Relaxed structures from a DFT study of the Σ43 (335)[1-10] symmetric tilt grain boundary in fcc Rh

They can include metastable forms and reference structures, such as a clean host or a free molecule. Learned potentials proposed many of the starting structures, and made any amorphous part.

One form of the boundary (Rh40), relaxed in r2SCAN:
{"group": "Cmc2_1", "cell": {"a": 2.687, "b": 17.623, "c": 23.575}, "sites": [["Rh", "4a", 0, 0.0135, 0.4175], ["Rh", "4a", 0, 0.0307, 0.616], ["Rh", "4a", 0, 0.0499, 0.8126], ["Rh", "4a", 0, 0.0864, 0.1866], ["Rh", "4a", 0, 0.1076, 0.9914], ["Rh", "4a", 0, 0.1428, 0.3595], ["Rh", "4a", 0, 0.1483, 0.5468], ["Rh", "4a", 0, 0.1682, 0.7432], ["Rh", "4a", 0, 0.2058, 0.2613], ["Rh", "4a", 0, 0.2246, 0.0634], ["Rh", "4a", 0, 0.2288, 0.8509], ["Rh", "4a", 0, 0.2664, 0.4604], ["Rh", "4a", 0, 0.2861, 0.6628], ["Rh", "4a", 0, 0.3409, 0.1438], ["Rh", "4a", 0, 0.3636, 0.9516], ["Rh", "4a", 0, 0.386, 0.3941], ["Rh", "4a", 0, 0.4027, 0.5892], ["Rh", "4a", 0, 0.4269, 0.7826], ["Rh", "4a", 0, 0.4571, 0.2147], ["Rh", "4a", 0, 0.4807, 0.018]]}

One form of the boundary (Rh42), relaxed in r2SCAN:
{"group": "Cmc2_1", "cell": {"a": 2.687, "b": 17.623, "c": 24.777}, "sites": [["Rh", "4a", 0, 0.0162, 0.1659], ["Rh", "4a", 0, 0.0378, 0.9765], ["Rh", "4a", 0, 0.0389, 0.7683], ["Rh", "4a", 0, 0.0783, 0.4069], ["Rh", "4a", 0, 0.1008, 0.5932], ["Rh", "4a", 0, 0.1327, 0.2354], ["Rh", "4a", 0, 0.1541, 0.0493], ["Rh", "4a", 0, 0.178, 0.8674], ["Rh", "4a", 0, 0.1996, 0.3341], ["Rh", "4a", 0, 0.2176, 0.5242], ["Rh", "4a", 0, 0.243, 0.7092], ["Rh", "4a", 0, 0.2713, 0.117], ["Rh", "4a", 0, 0.2945, 0.9306], ["Rh", "4a", 0, 0.3325, 0.2808], ["Rh", "4a", 0, 0.335, 0.4573], ["Rh", "4a", 0, 0.3581, 0.6425], ["Rh", "4a", 0, 0.39, 0.1861], ["Rh", "4a", 0, 0.4105, 0.9998], ["Rh", "4a", 0, 0.4286, 0.8148], ["Rh", "4a", 0, 0.4516, 0.3779], ["Rh", "4a", 0, 0.4734, 0.571]]}

One form of the boundary (Rh40), relaxed in r2SCAN:
{"group": "Cmc2_1", "cell": {"a": 2.687, "b": 17.623, "c": 23.827}, "sites": [["Rh", "4a", 0, 0.0082, 0.5075], ["Rh", "4a", 0, 0.0119, 0.8125], ["Rh", "4a", 0, 0.0657, 0.7119], ["Rh", "4a", 0, 0.0877, 0.6069], ["Rh", "4a", 0, 0.0988, 0.2338], ["Rh", "4a", 0, 0.1094, 0.0748], ["Rh", "4a", 0, 0.1248, 0.4285], ["Rh", "4a", 0, 0.1309, 0.8834], ["Rh", "4a", 0, 0.2416, 0.3573], ["Rh", "4a", 0, 0.2473, 0.9554], ["Rh", "4a", 0, 0.2612, 0.5541], ["Rh", "4a", 0, 0.2684, 0.7588], ["Rh", "4a", 0, 0.3116, 0.1754], ["Rh", "4a", 0, 0.3173, 0.6554], ["Rh", "4a", 0, 0.3573, 0.2871], ["Rh", "4a", 0, 0.3615, 0.0241], ["Rh", "4a", 0, 0.381, 0.4796], ["Rh", "4a", 0, 0.3859, 0.8314], ["Rh", "4a", 0, 0.4686, 0.6503], ["Rh", "4a", 0, 0.497, 0.4088]]}

The cleaved cell (Rh40, net moment 2.1 μB), relaxed in r2SCAN:
40
Lattice="2.6874 0 0 -1.3437 8.8114 0 0 0 36.5752" pbc="T T F"
Rh 0.669 6.686 7.007
Rh 0.669 0.066 7.526
Rh 2.013 2.302 8.077
Rh 0.669 4.561 8.577
Rh -0.674 6.81 9.227
Rh 2.013 0.284 9.804
Rh 0.669 2.542 10.342
Rh -0.674 4.782 10.916
Rh 0.669 7.039 11.524
Rh 0.669 0.465 12.089
Rh 2.013 2.722 12.642
Rh 0.669 4.976 13.228
Rh -0.674 7.235 13.866
Rh 2.013 0.668 14.401
Rh 0.669 2.926 14.942
Rh -0.674 5.208 15.568
Rh 0.669 7.419 16.219
Rh 0.669 0.83 16.704
Rh 2.013 3.171 17.213
Rh 0.669 5.346 17.886
Rh 0.669 8.448 18.771
Rh 0.669 1.906 19.014
Rh -0.674 6.453 19.831
Rh 0.669 4.207 20.36
Rh 2.013 2.04 21.173
Rh -0.674 8.561 21.391
Rh 0.669 6.331 22.124
Rh 2.013 4.093 22.734
Rh 0.669 1.813 23.412
Rh 0.669 8.38 23.838
Rh -0.674 6.134 24.434
Rh 0.669 3.893 25.069
Rh 2.013 1.63 25.695
Rh -0.674 8.209 26.16
Rh 0.669 5.962 26.726
Rh 2.013 3.67 27.351
Rh 0.669 1.413 28.026
Rh 0.669 7.978 28.44
Rh -0.674 5.743 29.008
Rh 0.669 3.562 29.569

The cleaved cell (Rh40), relaxed in r2SCAN:
40
Lattice="2.6874 0 0 -1.3437 8.8114 0 0 0 36.5752" pbc="T T F"
Rh 0.669 4.067 6.971
Rh 0.669 6.532 7.625
Rh -0.674 8.794 8.102
Rh 2.013 2.3 8.562
Rh 0.669 4.557 9.358
Rh -0.674 6.833 9.889
Rh 2.013 0.279 10.383
Rh 0.669 2.511 10.946
Rh -0.674 4.779 11.603
Rh 0.669 7.026 12.201
Rh 0.669 0.456 12.702
Rh 2.013 2.71 13.27
Rh 0.669 4.979 13.915
Rh -0.674 7.232 14.525
Rh 2.013 0.66 15.031
Rh 0.669 2.915 15.564
Rh -0.674 5.204 16.232
Rh 0.669 7.409 16.887
Rh 0.669 0.811 17.345
Rh 2.013 3.162 17.83
Rh 0.669 5.332 18.542
Rh 0.669 8.468 19.449
Rh 0.669 1.93 19.638
Rh -0.674 6.446 20.478
Rh 0.669 4.201 21.023
Rh 2.013 2.023 21.799
Rh -0.674 8.546 22.038
Rh 0.669 6.314 22.772
Rh 2.013 4.069 23.405
Rh 0.669 1.799 24.038
Rh 0.669 8.368 24.466
Rh -0.674 6.132 25.096
Rh 0.669 3.876 25.716
Rh 2.013 1.632 26.309
Rh -0.674 8.191 26.776
Rh 0.669 5.911 27.387
Rh 2.013 3.659 28.056
Rh 0.669 1.398 28.561
Rh 0.669 7.979 29.064
Rh -0.674 5.788 29.604
